Relaxed structures from a DFT study of Ga on Ge's site next to a vacancy of O in GeO2 (P42/mnm)

They can include metastable forms, forms that only their symmetry keeps from distorting, and reference structures, such as a clean host or a free molecule. Many lattices were held, and may come from another functional. Learned potentials proposed many of the starting structures, and made any amorphous part.

A supercell with the defect (1 Ga, 47 Ge and 95 O atoms, charge +1), relaxed in r2SCAN:
143
Lattice="0 8.8233 8.6103 8.8233 0 -8.6103 0 8.8233 -8.6103" pbc="T T T"
O 7.498 7.469 -14.35
Ge 6.619 6.622 -12.912
O 5.28 7.974 -12.92
O 7.965 9.68 -12.914
Ge 8.81 4.398 -11.471
O 7.458 7.487 -11.465
Ge 4.375 8.786 -11.488
Ge 8.821 8.829 -11.473
O 5.754 10.166 -11.459
O 7.484 11.896 -11.503
Ge 6.664 11.075 -10.077
O 7.964 5.264 -10.04
Ge 6.622 6.601 -10.04
O 5.203 7.934 -9.998
O 3.522 9.615 -9.998
O 7.971 9.698 -10.043
O 5.287 12.382 -10.043
O 8.005 14.115 -10.047
O 7.471 3.06 -8.605
Ge 8.817 4.406 -8.609
O 5.772 5.743 -8.608
O 7.454 7.494 -8.611
Ge 4.588 9 -8.618
O 5.834 10.245 -8.615
O 3.082 11.866 -8.611
O 7.501 11.913 -8.612
Ge 4.423 13.243 -8.608
O 5.777 14.581 -8.611
O 7.486 16.293 -8.606
O 7.98 0.836 -7.176
Ge 6.615 2.204 -7.178
O 5.247 3.569 -7.176
O 3.546 5.333 -7.188
O 7.965 5.266 -7.18
Ge 6.625 6.599 -7.184
O 5.196 7.93 -7.231
O 0.921 7.957 -7.188
O 3.519 9.608 -7.231
O 7.969 9.699 -7.176
Ge 2.187 11.037 -7.184
Ge 6.658 11.07 -7.156
O 5.287 12.38 -7.176
O 7.99 14.102 -7.164
Ge 6.619 15.446 -7.173
Ge 2.07 6.482 -7.021
O 7.464 3.052 -5.751
O 5.744 5.773 -5.75
O 7.447 7.49 -5.757
O 5.749 10.161 -5.768
O 3.078 11.858 -5.757
O 5.756 1.345 -5.75
O 3.058 3.086 -5.74
Ge 4.416 4.421 -5.734
Ge 8.818 4.406 -5.749
O 3.029 7.44 -5.734
Ge 0.009 8.828 -5.734
Ge 4.391 8.802 -5.749
Ge 8.821 8.829 -5.74
O 1.362 10.155 -5.75
O 7.469 11.88 -5.718
Ge 4.418 13.232 -5.741
Ge 8.787 13.198 -5.712
O 5.773 14.584 -5.741
O 1.3 5.712 -5.625
O 3.562 0.868 -4.31
Ge 2.211 2.207 -4.302
Ge 6.602 2.19 -4.314
O 5.269 3.554 -4.304
O 3.553 5.271 -4.291
O 7.933 5.25 -4.335
Ge 6.617 6.617 -4.311
O 0.859 7.965 -4.291
O 5.251 7.954 -4.317
O 3.543 9.662 -4.317
O 7.958 9.683 -4.306
Ge 2.205 11.029 -4.311
Ge 6.594 11.006 -4.293
O 0.839 12.345 -4.335
O 5.271 12.37 -4.306
O 3.562 14.084 -4.32
O 7.947 14.079 -4.286
Ge 2.209 6.62 -4.238
O 1.301 14.536 -3.008
O 3.076 3.047 -2.855
Ge 4.418 4.41 -2.863
O 5.768 5.759 -2.869
O 7.478 7.475 -2.877
Ge 4.412 8.823 -2.869
O 1.347 10.18 -2.869
O 5.748 10.16 -2.869
O 3.063 11.89 -2.877
O 7.464 11.875 -2.867
Ge 0 13.234 -2.903
Ge 4.414 13.244 -2.868
O 5.757 14.595 -2.867
O 3.059 16.294 -2.92
O 1.344 5.756 -2.842
O 3.065 7.477 -2.843
Ga 2.097 15.333 -1.561
Ge 2.189 2.21 -1.429
O 0.852 3.552 -1.43
O 3.559 5.264 -1.429
Ge 2.202 6.613 -1.413
Ge 6.625 6.622 -1.437
O 0.852 7.97 -1.429
O 5.272 7.966 -1.434
O 3.555 9.684 -1.434
O 7.954 9.682 -1.439
Ge 2.211 11.036 -1.437
Ge 6.614 11.026 -1.432
O 0.881 12.417 -1.436
O 5.27 12.366 -1.439
O 3.585 14.112 -1.42
O 0.876 16.819 -1.42
O 1.331 1.36 0.002
O 1.345 5.756 0.004
O 3.063 7.474 0.003
Ge 0.008 8.834 0.002
Ge 4.413 8.825 -0.001
Ge 8.819 8.819 -0.013
O 1.347 10.189 -0.001
O 5.76 10.172 0.005
O 3.058 11.897 0.004
Ge 0.007 13.242 0.003
Ge 4.407 13.231 -0.014
O 1.414 14.649 0.054
O 0.854 3.553 1.43
O 3.561 5.261 1.432
Ge 2.204 6.615 1.428
O 0.85 7.972 1.432
O 5.273 7.967 1.433
O 3.556 9.684 1.433
Ge 2.212 11.03 1.437
O 0.868 12.401 1.446
O 1.347 5.758 2.845
O 3.066 7.477 2.849
Ge 4.411 8.822 2.865
O 1.349 10.184 2.869
Ge 2.209 6.621 4.268
O 0.849 7.974 4.291
O 0.844 12.358 4.325
Ge 0.008 8.825 5.742
O 1.36 10.168 5.744
